Relaxed structures from a DFT study of the reaction O-Hf(OEt)3* → O-Hf(OH)(OEt)2* + CH2=CH2 (alkene elimination; following O-H* + Hf(OEt)4 → O-Hf(OEt)3* + EtOH; the grafted Hf is bonded to one O and one OH of the surface) on α-cristobalite SiO2(101) with 4.9 single silanols per nm²

They can include metastable forms and reference structures, such as a clean host or a free molecule. Learned potentials proposed many of the starting structures, and made any amorphous part.

A slab (C6H30HfO67Si32), relaxed in r2SCAN+rVV10 with the first 40 atoms held:
136
Lattice="12.8567 0 0 -2.0524 12.6918 0 0 0 25" pbc="T T F"
H 7.08 2.814 6
H 3.353 5.987 6
H -0.375 9.16 6
H 8.755 12.333 6
H 1.73 0.184 6.474
H 10.859 3.357 6.474
H 7.132 6.53 6.474
H 3.405 9.703 6.474
O 5.86 1.102 7.332
O 2.133 4.275 7.332
O 11.262 7.448 7.332
O 7.535 10.621 7.332
Si 6.589 2.542 7.355
Si 2.862 5.715 7.355
Si -0.866 8.888 7.355
Si 8.264 12.061 7.355
Si 2.254 0.295 7.843
O 9.267 0.518 7.774
Si 11.383 3.467 7.843
O 5.539 3.691 7.774
Si 7.656 6.64 7.843
O 1.812 6.864 7.774
Si 3.929 9.813 7.843
O 10.941 10.037 7.774
O 0 2.816 7.898
O 9.129 5.989 7.898
O 5.402 9.162 7.898
O 1.675 12.335 7.898
Si 5.232 0.017 8.345
O 2.383 1.84 8.29
Si 1.505 3.19 8.345
O 11.512 5.013 8.29
Si 10.634 6.363 8.345
O 7.785 8.186 8.29
Si 6.907 9.536 8.345
O 4.058 11.358 8.29
O 7.806 2.577 8.414
O 4.078 5.75 8.414
O 0.351 8.923 8.414
O 9.481 12.096 8.414
Si 9.107 1.72 8.853
O 10.407 2.677 8.864
Si 5.379 4.892 8.852
O 6.68 5.849 8.863
Si 1.651 8.063 8.85
O 2.951 9.021 8.863
Si 10.78 11.237 8.852
O -0.776 12.194 8.863
O 5.222 0.687 9.813
O 1.52 3.836 9.82
O 10.656 7.003 9.825
O 6.912 10.184 9.825
O 5.201 4.311 10.349
O 1.471 7.452 10.335
O 10.585 10.657 10.347
O 8.939 1.143 10.357
O 1.726 11.731 11.233
Si 4.55 0.46 11.261
O 0.068 2.187 11.256
Si 0.85 3.607 11.264
O 9.191 5.36 11.253
Si 9.983 6.773 11.267
O 5.467 8.533 11.257
Si 6.259 9.942 11.277
O 3.552 1.668 11.639
O -0.17 4.819 11.588
O 8.971 7.986 11.595
O 5.241 11.145 11.644
Si 9.418 1.367 11.89
Si 5.673 4.539 11.882
Si 1.944 7.7 11.865
Si 11.086 10.867 11.875
O 3.41 7.084 12.144
O -0.305 10.244 12.101
O 10.882 0.76 12.173
O 7.139 3.92 12.152
O 5.805 6.109 12.231
O 2.071 9.272 12.172
O -1.652 12.437 12.234
O 5.757 0.495 12.345
O 9.523 2.935 12.254
Si 12.44 1.127 12.39
O 2.004 3.647 12.392
Si 8.685 4.308 12.384
O 11.138 6.794 12.401
Si 4.956 7.473 12.38
O 7.43 9.971 12.393
Si 1.244 10.65 12.356
Si -0.386 5.939 12.74
Si 8.754 9.109 12.745
Si 5.007 12.324 12.719
O 8.352 0.59 12.837
Si 3.327 2.801 12.789
O 4.615 3.785 12.841
O 0.882 6.939 12.825
O 10.028 10.098 12.834
O 1.551 11.266 13.793
O -0.157 1.777 13.86
O 8.915 4.969 13.857
O 5.176 8.125 13.855
H 0.761 1.769 14.17
O 2.981 2.165 14.229
H 9.828 4.943 14.178
O -0.729 5.222 14.163
H 6.086 8.133 14.18
O 8.406 8.389 14.165
O 4.604 11.691 14.185
H 8.793 7.523 14.331
H -0.282 4.394 14.366
H 6.495 1.984 14.52
H 4.962 10.851 14.509
H 3.707 1.736 14.756
H 2.808 7.997 15.102
H -1.163 11.897 15.109
H -0.856 10.176 15.368
Hf 2.514 11.731 15.443
O 4.985 0.978 15.499
C 6.056 1.91 15.524
H 5.641 2.896 15.762
C -1.188 11.096 15.852
H 1.444 8.742 15.963
C 2.404 8.232 16.088
O 3.649 10.308 16.157
H 10.634 10.96 16.175
H 7.542 0.551 16.294
C 7.111 1.524 16.537
H 7.918 2.26 16.541
H 2.221 7.294 16.617
O 1.031 11.634 16.632
C 3.379 9.105 16.855
H 4.326 8.574 16.999
C -0.301 11.437 17.034
H 6.681 1.476 17.539
H -0.656 12.35 17.527
H 2.977 9.344 17.847
H -0.328 10.633 17.778

A slab (C6H30HfO67Si32), relaxed in r2SCAN+rVV10 with the first 40 atoms held:
136
Lattice="12.8567 0 0 -2.0524 12.6918 0 0 0 25" pbc="T T F"
H 7.08 2.814 6
H 3.353 5.987 6
H -0.375 9.16 6
H 8.755 12.333 6
H 1.73 0.184 6.474
H 10.859 3.357 6.474
H 7.132 6.53 6.474
H 3.405 9.703 6.474
O 5.86 1.102 7.332
O 2.133 4.275 7.332
O 11.262 7.448 7.332
O 7.535 10.621 7.332
Si 6.589 2.542 7.355
Si 2.862 5.715 7.355
Si -0.866 8.888 7.355
Si 8.264 12.061 7.355
Si 2.254 0.294 7.843
O 9.266 0.518 7.774
Si 11.383 3.467 7.843
O 5.539 3.691 7.774
Si 7.656 6.64 7.843
O 1.812 6.864 7.774
Si 3.929 9.813 7.843
O 10.942 10.037 7.774
O 0 2.816 7.898
O 9.129 5.989 7.898
O 5.402 9.162 7.898
O 1.675 12.335 7.898
Si 5.232 0.017 8.345
O 2.383 1.84 8.29
Si 1.505 3.19 8.345
O 11.512 5.013 8.29
Si 10.634 6.363 8.345
O 7.785 8.186 8.29
Si 6.907 9.536 8.345
O 4.058 11.358 8.29
O 7.806 2.577 8.414
O 4.078 5.75 8.414
O 0.351 8.923 8.414
O 9.48 12.096 8.414
Si 9.107 1.719 8.853
O 10.407 2.677 8.865
Si 5.379 4.892 8.852
O 6.679 5.85 8.863
Si 1.651 8.062 8.851
O 2.951 9.021 8.863
Si 10.78 11.237 8.853
O -0.776 12.195 8.863
O 5.222 0.686 9.813
O 1.523 3.837 9.82
O 10.655 7.005 9.824
O 6.909 10.183 9.826
O 1.469 7.453 10.335
O 10.586 10.657 10.348
O 8.938 1.142 10.356
O 5.204 4.312 10.35
O 1.725 11.733 11.239
Si 4.55 0.461 11.261
O 0.065 2.19 11.253
Si 0.85 3.608 11.263
O 9.184 5.367 11.253
Si 9.981 6.777 11.266
O 5.461 8.54 11.264
Si 6.257 9.947 11.279
O 3.553 1.673 11.635
O -0.17 4.821 11.585
O 8.973 7.995 11.593
O 5.243 11.153 11.647
Si 9.417 1.372 11.887
Si 5.673 4.544 11.884
Si 1.941 7.699 11.865
Si 11.086 10.871 11.876
O 3.407 7.083 12.145
O -0.305 10.248 12.107
O 10.881 0.763 12.171
O 9.523 2.941 12.245
O 7.138 3.925 12.161
O 5.803 6.114 12.23
O 2.069 9.271 12.174
O -1.653 12.441 12.233
O 5.756 0.499 12.346
Si 12.437 1.13 12.387
O 2 3.644 12.395
Si 8.685 4.312 12.384
O 11.136 6.795 12.4
Si 4.951 7.476 12.384
O 7.428 9.975 12.395
Si 1.245 10.65 12.361
Si -0.389 5.939 12.739
Si 8.753 9.114 12.745
Si 5.008 12.331 12.723
O 8.352 0.598 12.837
Si 3.328 2.802 12.788
O 4.613 3.791 12.841
O 0.879 6.939 12.826
O 10.027 10.104 12.836
O 1.553 11.261 13.8
O -0.161 1.782 13.857
O 8.923 4.97 13.858
O 5.166 8.121 13.862
H 0.755 1.767 14.173
O 2.992 2.162 14.228
H 9.837 4.947 14.173
O -0.733 5.218 14.16
H 6.076 8.131 14.188
O 8.405 8.393 14.165
O 4.606 11.702 14.19
H 8.804 7.534 14.339
H 6.33 2.111 14.381
H -0.296 4.382 14.354
H 4.971 10.869 14.52
H 3.726 1.754 14.762
H -1.139 11.886 15.048
H 2.718 8.055 15.127
C 6.13 1.865 15.431
H -0.841 10.181 15.398
Hf 2.511 11.745 15.448
O 5.012 0.987 15.493
H 7.016 1.351 15.821
H 4.991 3.653 15.812
C -1.184 11.124 15.829
H 6.723 3.804 16.133
H 1.435 8.767 16.129
H 10.631 11.004 16.132
C 5.864 3.134 16.211
C 2.403 8.258 16.152
O 3.649 10.333 16.177
O 1.019 11.694 16.63
H 2.27 7.302 16.664
H 4.397 8.576 16.897
C 3.441 9.109 16.856
C -0.322 11.522 17.01
H 5.685 2.912 17.264
H -0.684 12.46 17.447
H -0.369 10.758 17.795
H 3.131 9.317 17.887

A slab (C6H30HfO67Si32), relaxed in r2SCAN+rVV10 with the first 40 atoms held:
136
Lattice="12.8567 0 0 -2.0524 12.6918 0 0 0 25" pbc="T T F"
H 7.08 2.814 6
H 3.353 5.987 6
H -0.375 9.16 6
H 8.755 12.333 6
H 1.73 0.184 6.474
H 10.859 3.357 6.474
H 7.132 6.53 6.474
H 3.405 9.703 6.474
O 5.86 1.102 7.332
O 2.133 4.275 7.332
O 11.262 7.448 7.332
O 7.535 10.621 7.332
Si 6.589 2.542 7.355
Si 2.862 5.715 7.355
Si -0.866 8.888 7.355
Si 8.264 12.061 7.355
Si 2.254 0.295 7.843
O 9.267 0.518 7.774
Si 11.383 3.467 7.843
O 5.539 3.691 7.774
Si 7.656 6.64 7.843
O 1.812 6.864 7.774
Si 3.929 9.813 7.843
O 10.941 10.037 7.774
O 0 2.816 7.898
O 9.129 5.989 7.898
O 5.402 9.162 7.898
O 1.675 12.335 7.898
Si 5.232 0.017 8.345
O 2.383 1.84 8.29
Si 1.505 3.19 8.345
O 11.512 5.013 8.29
Si 10.634 6.363 8.345
O 7.785 8.186 8.29
Si 6.907 9.536 8.345
O 4.058 11.358 8.29
O 7.806 2.577 8.414
O 4.078 5.75 8.414
O 0.351 8.923 8.414
O 9.481 12.096 8.414
Si 9.107 1.72 8.853
O 10.407 2.678 8.864
Si 5.378 4.892 8.851
O 6.68 5.849 8.863
Si 1.651 8.062 8.85
O 2.951 9.021 8.863
Si 10.78 11.237 8.852
O -0.776 12.195 8.863
O 5.223 0.688 9.812
O 1.521 3.835 9.821
O 10.657 7.002 9.825
O 6.91 10.183 9.826
O 5.201 4.312 10.349
O 1.471 7.451 10.334
O 10.585 10.656 10.347
O 8.938 1.144 10.356
O 1.73 11.726 11.229
Si 4.553 0.455 11.26
O 0.074 2.181 11.257
Si 0.853 3.602 11.266
O 9.195 5.355 11.252
Si 9.986 6.768 11.268
O 5.471 8.529 11.261
Si 6.262 9.94 11.279
O 3.554 1.663 11.641
O -0.168 4.812 11.592
O 8.972 7.98 11.597
O 5.243 11.14 11.652
Si 9.42 1.365 11.889
Si 5.675 4.537 11.881
Si 1.946 7.695 11.864
Si 11.089 10.863 11.875
O 7.142 3.915 12.146
O 3.413 7.078 12.14
O -0.301 10.24 12.097
O 10.885 0.756 12.166
O 5.809 6.106 12.234
O 2.075 9.267 12.173
O -1.65 12.431 12.239
O 5.76 0.49 12.344
O 9.526 2.932 12.258
Si 12.441 1.121 12.389
O 2.007 3.641 12.393
Si 8.686 4.304 12.382
O 11.142 6.79 12.401
Si 4.957 7.469 12.382
O 7.435 9.968 12.393
Si 1.247 10.646 12.352
Si -0.383 5.935 12.742
Si 8.756 9.103 12.746
Si 5.01 12.322 12.725
O 8.356 0.587 12.836
Si 3.332 2.796 12.79
O 4.62 3.781 12.841
O 0.885 6.934 12.824
O 10.033 10.09 12.834
O 1.551 11.263 13.788
O -0.162 1.771 13.861
O 8.91 4.971 13.855
O 5.171 8.118 13.859
H 0.754 1.756 14.178
O 2.993 2.164 14.233
H 9.818 4.936 14.186
O -0.722 5.221 14.167
H 6.081 8.131 14.186
O 8.409 8.386 14.168
O 4.606 11.697 14.194
H 8.791 7.517 14.331
H 6.337 2.094 14.4
H -0.276 4.392 14.367
H 4.961 10.858 14.521
H 3.723 1.752 14.768
H 2.751 8.013 15.089
H -1.203 11.841 15.109
H -0.797 10.136 15.333
C 6.125 1.853 15.449
Hf 2.507 11.734 15.44
O 5.005 0.976 15.502
H 4.983 3.643 15.81
C -1.179 11.027 15.837
H 7.006 1.339 15.851
H 1.429 8.747 16.021
H 6.711 3.795 16.15
C 2.392 8.233 16.096
C 5.852 3.125 16.221
O 3.64 10.308 16.152
H 10.655 10.826 16.161
H 2.229 7.287 16.617
O 1.016 11.655 16.622
C 3.402 9.09 16.834
H 4.355 8.556 16.92
C -0.305 11.394 17.021
H 5.662 2.908 17.273
H -0.7 12.284 17.524
H -0.296 10.58 17.756
H 3.05 9.307 17.85

A slab (C6H30HfO67Si32), relaxed in r2SCAN+rVV10 with the first 40 atoms held:
136
Lattice="12.8567 0 0 -2.0524 12.6918 0 0 0 25" pbc="T T F"
H 7.08 2.814 6
H 3.353 5.987 6
H -0.375 9.16 6
H 8.755 12.333 6
H 1.73 0.184 6.474
H 10.859 3.357 6.474
H 7.132 6.53 6.474
H 3.405 9.703 6.474
O 5.86 1.102 7.332
O 2.133 4.275 7.332
O 11.262 7.448 7.332
O 7.535 10.621 7.332
Si 6.589 2.542 7.355
Si 2.862 5.715 7.355
Si -0.866 8.888 7.355
Si 8.264 12.061 7.355
Si 2.254 0.295 7.843
O 9.267 0.518 7.774
Si 11.383 3.467 7.843
O 5.539 3.691 7.774
Si 7.656 6.64 7.843
O 1.812 6.864 7.774
Si 3.929 9.813 7.843
O 10.941 10.037 7.774
O 0 2.816 7.898
O 9.129 5.989 7.898
O 5.402 9.162 7.898
O 1.675 12.335 7.898
Si 5.232 0.017 8.345
O 2.383 1.84 8.29
Si 1.505 3.19 8.345
O 11.512 5.013 8.29
Si 10.634 6.363 8.345
O 7.785 8.186 8.29
Si 6.907 9.536 8.345
O 4.058 11.358 8.29
O 7.806 2.577 8.414
O 4.078 5.75 8.414
O 0.351 8.923 8.414
O 9.481 12.096 8.414
Si 9.107 1.719 8.853
O 10.407 2.677 8.864
Si 5.379 4.892 8.851
O 6.68 5.849 8.863
Si 1.651 8.063 8.85
O 2.952 9.021 8.863
Si 10.78 11.237 8.852
O -0.776 12.194 8.864
O 5.224 0.686 9.813
O 1.521 3.833 9.822
O 10.657 7.002 9.825
O 6.911 10.184 9.826
O 5.202 4.311 10.348
O 1.469 7.453 10.335
O 10.583 10.657 10.347
O 8.935 1.143 10.357
O 1.733 11.72 11.226
Si 4.553 0.451 11.261
O 0.073 2.177 11.255
Si 0.853 3.598 11.266
O 9.2 5.35 11.253
Si 9.988 6.765 11.268
O 5.475 8.524 11.255
Si 6.263 9.936 11.279
O 3.554 1.657 11.643
O -0.169 4.807 11.593
O 8.972 7.975 11.6
O 5.242 11.133 11.655
Si 9.419 1.361 11.889
Si 5.676 4.535 11.88
Si 1.947 7.694 11.864
Si 11.089 10.861 11.874
O 7.143 3.914 12.147
O 3.415 7.077 12.133
O -0.301 10.237 12.092
O 10.884 0.75 12.162
O 5.81 6.103 12.236
O 2.075 9.265 12.179
O -1.65 12.429 12.241
O 5.759 0.484 12.346
O 9.525 2.926 12.261
Si 12.439 1.118 12.387
O 2.007 3.636 12.393
Si 8.688 4.301 12.383
O 11.145 6.789 12.399
Si 4.959 7.466 12.377
O 7.436 9.965 12.393
Si 1.247 10.644 12.351
Si -0.382 5.931 12.742
Si 8.758 9.1 12.747
Si 5.01 12.315 12.726
O 8.356 0.58 12.837
Si 3.332 2.793 12.791
O 4.62 3.778 12.837
O 0.889 6.928 12.825
O 10.034 10.087 12.833
O 1.547 11.268 13.786
O -0.168 1.771 13.858
O 8.914 4.968 13.856
O 5.171 8.121 13.852
H 0.747 1.755 14.178
O 2.998 2.164 14.235
H 9.824 4.938 14.181
O -0.725 5.219 14.167
H 6.078 8.125 14.186
O 8.411 8.385 14.17
O 4.605 11.688 14.196
H 8.793 7.517 14.335
H 6.328 2.124 14.378
H -0.283 4.387 14.366
H 4.963 10.847 14.517
H 3.735 1.759 14.77
H -1.212 11.931 15.129
H 2.899 7.945 15.161
H -0.832 10.215 15.315
C 6.136 1.87 15.427
Hf 2.504 11.755 15.433
O 5.016 0.995 15.491
H 7.023 1.351 15.807
H 4.998 3.653 15.835
H 1.457 8.725 15.841
C -1.194 11.102 15.84
H 6.733 3.805 16.135
C 2.401 8.23 16.089
C 5.877 3.133 16.219
O 3.612 10.324 16.174
H 10.64 10.911 16.17
H 2.166 7.322 16.649
O 1.015 11.688 16.617
C 3.293 9.15 16.899
C -0.305 11.432 17.023
H 4.229 8.639 17.153
H 5.713 2.904 17.273
H -0.685 12.314 17.552
H -0.298 10.6 17.738
H 2.801 9.427 17.84

A slab (C4H26HfO67Si32), relaxed in r2SCAN+rVV10 with the first 40 atoms held:
130
Lattice="12.8567 0 0 -2.0524 12.6918 0 0 0 25" pbc="T T F"
H 7.08 2.814 6
H 3.353 5.987 6
H -0.375 9.16 6
H 8.755 12.333 6
H 1.73 0.184 6.474
H 10.859 3.357 6.474
H 7.132 6.53 6.474
H 3.405 9.703 6.474
O 5.86 1.102 7.332
O 2.133 4.275 7.332
O 11.262 7.448 7.332
O 7.535 10.621 7.332
Si 6.589 2.542 7.355
Si 2.862 5.715 7.355
Si -0.866 8.888 7.355
Si 8.264 12.061 7.355
Si 2.254 0.295 7.843
O 9.267 0.518 7.774
Si 11.383 3.467 7.843
O 5.539 3.691 7.774
Si 7.656 6.64 7.843
O 1.812 6.864 7.774
Si 3.929 9.813 7.843
O 10.941 10.037 7.774
O 0 2.816 7.898
O 9.129 5.989 7.898
O 5.402 9.162 7.898
O 1.675 12.335 7.898
Si 5.232 0.017 8.345
O 2.383 1.84 8.29
Si 1.505 3.19 8.345
O 11.512 5.013 8.29
Si 10.634 6.363 8.345
O 7.785 8.186 8.29
Si 6.907 9.536 8.345
O 4.058 11.358 8.29
O 7.806 2.577 8.414
O 4.078 5.75 8.414
O 0.351 8.923 8.414
O 9.481 12.096 8.414
Si 9.108 1.721 8.849
Si 1.649 8.062 8.848
Si 10.78 11.238 8.849
O 10.407 2.678 8.863
Si 5.377 4.893 8.855
O 6.68 5.847 8.863
O 2.951 9.02 8.865
O -0.774 12.193 8.863
O 5.251 0.679 9.818
O 1.541 3.835 9.821
O 10.633 7.002 9.829
O 6.924 10.154 9.836
O 8.948 1.132 10.347
O 1.442 7.454 10.328
O 10.579 10.661 10.342
O 5.184 4.327 10.355
O 0.099 2.171 11.235
O 1.777 11.683 11.203
Si 4.584 0.421 11.26
Si 0.882 3.588 11.268
O 9.199 5.377 11.303
Si 9.996 6.785 11.295
O 5.49 8.513 11.32
Si 6.297 9.911 11.297
O 3.576 1.614 11.646
O -0.136 4.792 11.607
O 5.284 11.134 11.635
O 8.999 8.003 11.655
Si 1.953 7.661 11.848
Si 9.455 1.374 11.868
Si 5.682 4.522 11.886
Si -1.745 10.869 11.858
O -0.281 10.219 12.038
O 10.914 0.75 12.141
O 7.147 3.878 12.094
O 3.418 7.025 12.063
O 9.554 2.94 12.221
O 2.103 9.232 12.186
O -1.6 12.436 12.222
O 5.809 6.081 12.286
Si 1.261 10.607 12.31
O 5.775 0.438 12.367
Si 12.47 1.115 12.37
O 2.035 3.597 12.4
Si 8.678 4.29 12.39
O 11.184 6.789 12.391
Si 4.941 7.438 12.415
O 7.461 9.965 12.414
Si 5.068 12.32 12.698
O 8.391 0.603 12.825
Si 3.358 2.75 12.793
O 4.643 3.735 12.846
Si -0.363 5.917 12.754
O 0.912 6.913 12.835
Si 8.805 9.136 12.805
O 10.075 10.131 12.849
O -0.145 1.771 13.842
O 1.535 11.24 13.756
O 8.799 4.875 13.896
O 5.173 8.021 13.904
H 0.767 1.745 14.167
O 3.02 2.095 14.23
H 9.678 5.106 14.217
O -0.688 5.208 14.18
O 4.738 11.649 14.181
H -0.353 4.317 14.321
O 8.648 8.509 14.286
H 4.561 8.605 14.396
H 6.211 2.041 14.51
H 7.832 8.032 14.466
H 5.258 10.882 14.459
H 3.701 1.57 14.713
Hf 2.662 11.436 15.326
O 5.01 0.691 15.497
C 6.042 1.673 15.53
H -0.699 9.888 15.534
H -0.971 11.635 15.526
O 3.795 9.766 15.588
H 6.975 1.208 15.866
H 4.749 3.303 16.089
C -0.93 10.749 16.163
H 3.538 9.149 16.278
C 5.665 2.823 16.438
H 6.461 3.569 16.44
H 10.939 10.594 16.599
O 1.393 11.116 16.703
C 0.11 10.918 17.252
H 5.506 2.473 17.459
H 0.139 10.033 17.895
H -0.131 11.778 17.886

A slab (C4H26HfO67Si32), relaxed in r2SCAN+rVV10 with the first 40 atoms held:
130
Lattice="12.8567 0 0 -2.0524 12.6918 0 0 0 25" pbc="T T F"
H 7.08 2.814 6
H 3.353 5.987 6
H -0.375 9.16 6
H 8.755 12.333 6
H 1.73 0.184 6.474
H 10.859 3.357 6.474
H 7.132 6.53 6.474
H 3.405 9.703 6.474
O 5.86 1.102 7.332
O 2.133 4.275 7.332
O 11.262 7.448 7.332
O 7.535 10.621 7.332
Si 6.589 2.542 7.355
Si 2.862 5.715 7.355
Si -0.866 8.888 7.355
Si 8.264 12.061 7.355
Si 2.254 0.295 7.843
O 9.267 0.518 7.774
Si 11.383 3.467 7.843
O 5.539 3.691 7.774
Si 7.656 6.64 7.843
O 1.812 6.864 7.774
Si 3.929 9.813 7.843
O 10.941 10.037 7.774
O 0 2.816 7.898
O 9.129 5.989 7.898
O 5.402 9.162 7.898
O 1.675 12.335 7.898
Si 5.232 0.017 8.345
O 2.383 1.84 8.29
Si 1.505 3.19 8.345
O 11.512 5.013 8.29
Si 10.634 6.363 8.345
O 7.785 8.186 8.29
Si 6.907 9.536 8.345
O 4.058 11.358 8.29
O 7.806 2.577 8.414
O 4.078 5.75 8.414
O 0.351 8.923 8.414
O 9.481 12.096 8.414
Si 9.107 1.719 8.852
O 10.407 2.677 8.864
Si 5.379 4.893 8.851
O 6.68 5.85 8.862
Si 1.65 8.063 8.85
O 2.951 9.021 8.863
Si 10.781 11.237 8.854
O -0.776 12.196 8.863
O 5.22 0.681 9.816
O 1.518 3.834 9.821
O 10.654 7.004 9.824
O 6.914 10.185 9.825
O 5.207 4.313 10.349
O 1.462 7.454 10.333
O 8.934 1.141 10.354
O 10.599 10.657 10.35
Si 4.55 0.458 11.266
O 0.067 2.186 11.263
Si 0.847 3.606 11.264
O 9.193 5.361 11.258
Si 9.983 6.776 11.267
O 5.468 8.534 11.256
Si 6.261 9.942 11.277
O 1.725 11.731 11.252
O 3.557 1.673 11.64
O -0.175 4.817 11.585
O 8.972 7.99 11.595
O 5.243 11.145 11.642
Si 9.418 1.364 11.885
Si 5.678 4.546 11.881
Si 1.945 7.695 11.861
Si 11.094 10.867 11.881
O 3.413 7.073 12.118
O -0.298 10.249 12.127
O 10.881 0.752 12.16
O 9.524 2.931 12.249
O 7.142 3.921 12.157
O 5.812 6.114 12.231
O 2.075 9.265 12.176
O -1.649 12.437 12.245
O 5.758 0.489 12.351
Si 12.435 1.122 12.392
O 2.001 3.65 12.391
Si 8.689 4.306 12.386
O 11.141 6.8 12.398
Si 4.952 7.473 12.376
O 7.431 9.974 12.394
Si 1.255 10.646 12.377
Si -0.387 5.94 12.737
Si 8.755 9.111 12.747
Si 5.011 12.321 12.72
O 8.356 0.586 12.837
Si 3.329 2.81 12.785
O 4.616 3.795 12.837
O 0.887 6.931 12.823
O 10.031 10.099 12.835
O 1.582 11.25 13.817
O -0.181 1.769 13.868
O 8.923 4.959 13.862
O 5.15 8.125 13.852
H 0.725 1.729 14.205
O 3.001 2.18 14.232
H 9.837 4.939 14.178
O -0.737 5.223 14.159
H 6.051 8.116 14.201
O 8.406 8.395 14.167
O 4.606 11.685 14.187
H 6.404 2.164 14.311
H 8.813 7.541 14.349
H -0.282 4.401 14.369
H 5.043 10.899 14.543
H 3.763 1.807 14.755
O 5.067 1.064 15.423
C 6.199 1.926 15.361
Hf 2.532 11.839 15.444
H -0.867 11.893 15.643
H 5.077 3.726 15.734
H 7.075 1.4 15.757
C 5.946 3.201 16.136
H 6.81 3.863 16.054
O 3.688 10.551 16.37
H 1.673 1.53 16.468
O 0.973 11.921 16.538
C -0.423 12.073 16.632
C 1.265 0.764 17.13
H 3.487 9.941 17.079
H 0.179 0.878 17.169
H 5.767 2.985 17.19
H -0.816 11.308 17.311
H 1.668 0.931 18.13

A slab (C4H26HfO67Si32), relaxed in r2SCAN+rVV10 with the first 40 atoms held:
130
Lattice="12.8567 0 0 -2.0524 12.6918 0 0 0 25" pbc="T T F"
H 7.08 2.814 6
H 3.353 5.987 6
H -0.375 9.16 6
H 8.755 12.333 6
H 1.73 0.184 6.474
H 10.859 3.357 6.474
H 7.132 6.53 6.474
H 3.405 9.703 6.474
O 5.86 1.102 7.332
O 2.133 4.275 7.332
O 11.262 7.448 7.332
O 7.535 10.621 7.332
Si 6.589 2.542 7.355
Si 2.862 5.715 7.355
Si -0.866 8.888 7.355
Si 8.264 12.061 7.355
Si 2.254 0.294 7.843
O 9.266 0.518 7.774
Si 11.383 3.467 7.843
O 5.539 3.691 7.774
Si 7.656 6.64 7.843
O 1.812 6.864 7.774
Si 3.929 9.813 7.843
O 10.942 10.037 7.774
O 0 2.816 7.898
O 9.129 5.989 7.898
O 5.402 9.162 7.898
O 1.675 12.335 7.898
Si 5.232 0.017 8.345
O 2.383 1.84 8.29
Si 1.505 3.19 8.345
O 11.512 5.013 8.29
Si 10.634 6.363 8.345
O 7.785 8.186 8.29
Si 6.907 9.536 8.345
O 4.058 11.358 8.29
O 7.806 2.577 8.414
O 4.078 5.75 8.414
O 0.351 8.923 8.414
O 9.48 12.096 8.414
Si 9.108 1.72 8.85
Si 1.649 8.063 8.848
Si 10.78 11.238 8.849
O 10.407 2.677 8.863
Si 5.377 4.893 8.855
O 6.68 5.848 8.863
O 2.952 9.019 8.865
O -0.774 12.193 8.864
O 5.25 0.676 9.819
O 1.541 3.835 9.822
O 10.635 7.003 9.828
O 6.926 10.151 9.838
O 8.948 1.132 10.349
O 1.439 7.458 10.329
O 10.576 10.664 10.342
O 5.185 4.329 10.356
O 0.093 2.172 11.233
O 1.773 11.685 11.208
Si 4.582 0.421 11.262
Si 0.878 3.589 11.266
O 9.193 5.379 11.298
Si 9.993 6.786 11.291
O 5.48 8.518 11.323
Si 6.296 9.91 11.299
O 3.577 1.618 11.645
O -0.139 4.795 11.603
O 8.997 8.006 11.648
O 5.289 11.139 11.631
Si 9.451 1.378 11.87
Si 5.677 4.528 11.888
Si 1.946 7.665 11.85
Si -1.749 10.872 11.858
O -0.286 10.221 12.036
O 10.91 0.754 12.148
O 7.142 3.886 12.105
O 3.41 7.026 12.063
O 9.549 2.943 12.222
O 2.097 9.235 12.192
O -1.605 12.439 12.221
O 5.802 6.088 12.287
Si 1.254 10.611 12.315
O 5.773 0.435 12.369
Si 12.467 1.118 12.37
O 2.03 3.596 12.4
Si 8.676 4.295 12.39
O 11.178 6.788 12.39
Si 4.931 7.442 12.417
O 7.457 9.958 12.42
Si 5.068 12.319 12.698
O 8.387 0.607 12.827
Si 3.355 2.753 12.792
O 4.635 3.742 12.844
Si -0.369 5.917 12.751
O 0.905 6.913 12.834
Si 8.805 9.133 12.804
O 10.069 10.136 12.847
O -0.143 1.777 13.84
O 1.524 11.245 13.761
O 8.809 4.886 13.893
O 5.158 8.023 13.907
H 0.77 1.754 14.162
O 3.02 2.098 14.23
H 9.694 5.099 14.211
O -0.697 5.202 14.174
O 4.739 11.641 14.178
H -0.359 4.311 14.312
O 8.668 8.498 14.283
H 4.545 8.604 14.402
H 6.195 2.057 14.466
H 7.889 7.96 14.457
H 5.257 10.872 14.453
H 3.706 1.578 14.712
Hf 2.662 11.448 15.324
O 5.025 0.702 15.48
C 6.06 1.68 15.488
O 3.78 9.769 15.592
H -0.954 11.769 15.579
H -0.797 10.01 15.663
H 7.004 1.21 15.787
H 4.791 3.307 16.108
H 3.515 9.159 16.285
C -0.952 10.913 16.257
C 5.72 2.825 16.417
H 6.516 3.571 16.391
H 10.922 10.845 16.728
O 1.405 11.155 16.715
C 0.13 11.064 17.307
H 5.603 2.47 17.442
H -0.038 11.966 17.907
H 0.125 10.208 17.991
